Relaxed crystal structures

Li5Mn3O8 (P1), relaxed in r2SCAN+U:
{"group": "P1", "cell": {"a": 7.061, "b": 4.994, "c": 6.516, "alpha": 74.13, "beta": 42.57, "gamma": 60.9}, "sites": [["Mn", "1a", 0, 0, 0], ["Mn", "1a", 0.1222, 0.3757, 0.1281], ["Mn", "1a", 0.3664, 0.1303, 0.3827], ["Li", "1a", 0.4968, 0.4968, 0.5035], ["Li", "1a", 0.2499, 0.748, 0.2567], ["Li", "1a", 0.742, 0.2593, 0.7616], ["Li", "1a", 0.637, 0.8651, 0.6364], ["Li", "1a", 0.8638, 0.6382, 0.8688], ["O", "1a", 0.2427, 0.2253, 0.7487], ["O", "1a", 0.7597, 0.7702, 0.2377], ["O", "1a", 0.4758, 0.0228, 0.0351], ["O", "1a", 0.0192, 0.4802, 0.5009], ["O", "1a", 0.8972, 0.1341, 0.3323], ["O", "1a", 0.1331, 0.8971, 0.6367], ["O", "1a", 0.3403, 0.6275, 0.8949], ["O", "1a", 0.6246, 0.3405, 0.1432]]}

Li5Mn3O8 (P1), relaxed in r2SCAN:
{"group": "P1", "cell": {"a": 7.039, "b": 4.981, "c": 6.493, "alpha": 74.11, "beta": 42.64, "gamma": 60.8}, "sites": [["Mn", "1a", 0, 0, 0], ["Mn", "1a", 0.1224, 0.3763, 0.1272], ["Mn", "1a", 0.3657, 0.1322, 0.3823], ["Li", "1a", 0.4964, 0.4972, 0.5035], ["Li", "1a", 0.2505, 0.7491, 0.2556], ["Li", "1a", 0.7422, 0.2594, 0.7596], ["Li", "1a", 0.6359, 0.8672, 0.6365], ["Li", "1a", 0.8637, 0.6385, 0.8688], ["O", "1a", 0.241, 0.2282, 0.7507], ["O", "1a", 0.7626, 0.7689, 0.2361], ["O", "1a", 0.4747, 0.025, 0.0321], ["O", "1a", 0.0192, 0.4815, 0.4986], ["O", "1a", 0.8974, 0.1355, 0.3319], ["O", "1a", 0.1339, 0.8981, 0.6355], ["O", "1a", 0.3402, 0.6281, 0.8947], ["O", "1a", 0.6245, 0.3409, 0.1427]]}

Li5Mn4O10 (P1), relaxed in r2SCAN+U:
{"group": "P1", "cell": {"a": 4.998, "b": 5.711, "c": 6.482, "alpha": 75.78, "beta": 82.94, "gamma": 106.98}, "sites": [["Mn", "1a", 0, 0, 0], ["Mn", "1a", -0.0036, 0.4949, 0.0023], ["Mn", "1a", 0.8058, 0.0993, 0.4128], ["Mn", "1a", 0.2152, 0.8995, 0.5974], ["Li", "1a", 0.4099, 0.7867, 0.1998], ["Li", "1a", 0.4061, 0.306, 0.1965], ["Li", "1a", 0.6018, 0.6715, 0.8043], ["Li", "1a", 0.2204, 0.4048, 0.6045], ["Li", "1a", 0.7921, 0.575, 0.427], ["O", "1a", 0.0888, 0.9457, 0.3296], ["O", "1a", 0.9391, 0.0488, 0.6746], ["O", "1a", 0.2592, 0.3408, 0.92], ["O", "1a", 0.7317, 0.6593, 0.0883], ["O", "1a", 0.7326, 0.1486, 0.1178], ["O", "1a", 0.2668, 0.8337, 0.9027], ["O", "1a", 0.0782, 0.4339, 0.2909], ["O", "1a", 0.9393, 0.57, 0.7135], ["O", "1a", 0.513, 0.2207, 0.4927], ["O", "1a", 0.507, 0.7729, 0.5059]]}

Li5Mn4O10 (P1), relaxed in r2SCAN+U:
{"group": "P1", "cell": {"a": 5.057, "b": 5.702, "c": 6.368, "alpha": 77.12, "beta": 104.53, "gamma": 107.16}, "sites": [["Mn", "1a", 0, 0, 0], ["Mn", "1a", 0.1924, 0.2011, 0.4072], ["Mn", "1a", 0.7707, 0.3076, 0.5905], ["Mn", "1a", -0.0113, 0.5053, -0.0054], ["Li", "1a", 0.5874, 0.0947, 0.1907], ["Li", "1a", 0.5854, 0.6108, 0.1909], ["Li", "1a", 0.201, 0.697, 0.4169], ["Li", "1a", 0.7612, 0.7872, 0.5965], ["Li", "1a", 0.3829, 0.864, 0.7917], ["O", "1a", 0.9197, 0.3967, 0.2937], ["O", "1a", 0.4809, 0.4805, 0.4809], ["O", "1a", 0.0408, 0.5855, 0.7021], ["O", "1a", 0.7353, 0.7125, 0.9223], ["O", "1a", 0.2615, 0.8001, 0.0733], ["O", "1a", 0.923, 0.9217, 0.2856], ["O", "1a", 0.4735, 0.0246, 0.4985], ["O", "1a", 0.0455, 0.1038, 0.6778], ["O", "1a", 0.7368, 0.1974, 0.9196], ["O", "1a", 0.2595, 0.2948, 0.1084]]}
